Relaxed surfaces of SnCTb3 (Pm-3m)

Miller indices refer to the conventional cell with roughly a = 4.9 Å. A slab's termination, or an adsorbate's site, needn't be the most stable one. Unless it was free, the lattice is the bulk crystal's, which may come from another functional.

A (100) slab (2 C, 2 Sn and 6 Tb atoms), relaxed in RPBE with the first 5 atoms held:
10
Lattice="4.9629 0 0 0 4.9629 0 0 0 22.8244" pbc="T T F"
Tb 2.481 2.481 6.511
Sn 0 0 6.687
Tb 2.481 0 8.921
Tb 0 2.481 8.921
C 2.481 2.481 8.921
Sn 0 0 11.486
Tb 2.481 2.481 11.47
C 2.481 2.481 13.84
Tb 2.481 0 14.024
Tb 0 2.481 14.024

A (100) slab (2 C, 2 Sn and 6 Tb atoms), relaxed in RPBE with the first 5 atoms held:
10
Lattice="4.9629 0 0 0 4.9629 0 0 0 22.8244" pbc="T T F"
Tb 2.481 0 6.357
Tb 0 2.481 6.357
C 2.481 2.481 6.539
Sn 0 0 8.921
Tb 2.481 2.481 8.921
Tb 2.481 0 11.449
Tb 0 2.481 11.449
C 2.481 2.481 11.539
Sn 0 0 13.69
Tb 2.481 2.481 13.891

A (100) slab with H added as an adsorbate (2 C, 1 H, 2 Sn and 6 Tb atoms), relaxed in RPBE with the first 5 atoms held:
11
Lattice="4.9629 0 0 0 4.9629 0 0 0 22.8244" pbc="T T F"
Tb 2.481 2.481 6.511
Sn 0 0 6.687
Tb 2.481 0 8.921
Tb 0 2.481 8.921
C 2.481 2.481 8.921
Sn 0 0 11.447
Tb 2.481 2.482 11.456
Tb 0.001 2.484 13.94
C 2.481 2.482 13.884
Tb 2.479 4.962 13.94
H 0.001 4.961 14.738

A (100) slab with H added as an adsorbate (2 C, 1 H, 2 Sn and 6 Tb atoms), relaxed in RPBE with the first 5 atoms held:
11
Lattice="4.9629 0 0 0 4.9629 0 0 0 22.8244" pbc="T T F"
Tb 2.481 2.481 6.511
Sn 0 0 6.687
Tb 2.481 0 8.921
Tb 0 2.481 8.921
C 2.481 2.481 8.921
Tb 2.483 2.482 11.407
Sn 0.002 0.001 11.484
C 2.484 2.484 13.817
Tb 2.484 0.002 13.914
Tb 0.002 2.483 13.915
H 2.489 2.489 14.964

A (100) slab with N added as an adsorbate (2 C, 1 N, 2 Sn and 6 Tb atoms), relaxed in RPBE with the first 5 atoms held:
11
Lattice="4.9629 0 0 0 4.9629 0 0 0 22.8244" pbc="T T F"
Tb 2.481 2.481 6.511
Sn 0 0 6.687
Tb 2.481 0 8.921
Tb 0 2.481 8.921
C 2.481 2.481 8.921
Sn 0 0 11.355
Tb 2.481 2.481 11.533
C 2.481 2.481 13.835
Tb 2.481 0 14.254
Tb 0 2.481 14.254
N 0 0 14.604
